Relaxed structures from a DFT study of gaseous Pt(OAc)2; name: bis(acetato)platinum

They can include metastable forms and fragments. An ion may have rearranged or come apart. Learned potentials proposed many of the starting structures.

The neutral form of Pt(OAc)2 (4 C, 6 H, 4 O and 1 Pt atoms, singlet), relaxed in ωB97X-D3(BJ):
15
pbc="F F F"
Pt 0 0 0
O 0.08 1.538 -1.35
C 1.318 1.314 -1.558
C 2.137 2.147 -2.487
O 1.811 0.345 -0.892
H 1.509 2.53 -3.302
H 2.978 1.561 -2.879
H 2.537 3.004 -1.923
O -0.079 -1.538 1.35
C -1.317 -1.314 1.558
C -2.137 -2.147 2.487
O -1.811 -0.344 0.892
H -2.974 -1.558 2.884
H -1.508 -2.536 3.298
H -2.544 -3 1.921

The cation of Pt(OAc)2 (4 C, 6 H, 4 O and 1 Pt atoms, charge +1, doublet), relaxed in ωB97X-D3(BJ):
15
pbc="F F F"
Pt -0.001 0.001 0.001
O 0.991 1.752 -0.057
C 1.704 1.408 0.942
C 2.758 2.23 1.563
O 1.381 0.212 1.369
H 3.682 1.637 1.637
H 2.921 3.145 0.981
H 2.441 2.482 2.589
O -1.385 -0.21 -1.366
C -1.706 -1.407 -0.94
C -2.755 -2.231 -1.565
O -0.993 -1.751 0.059
H -3.687 -1.647 -1.621
H -2.446 -2.464 -2.598
H -2.904 -3.157 -0.995

The anion of Pt(OAc)2 (4 C, 6 H, 4 O and 1 Pt atoms, charge -1, doublet), relaxed in ωB97X-D3(BJ):
15
pbc="F F F"
Pt 0.014 0.004 0.017
O 0.433 2.478 -1.182
C 1.335 1.756 -1.628
C 2.335 2.295 -2.644
O 1.497 0.521 -1.31
H 2.06 1.924 -3.645
H 3.348 1.929 -2.419
H 2.318 3.394 -2.656
O -0.415 -2.475 1.199
C -1.316 -1.753 1.648
C -2.341 -2.3 2.635
O -1.469 -0.514 1.343
H -3.356 -2.156 2.233
H -2.279 -1.737 3.58
H -2.163 -3.367 2.828
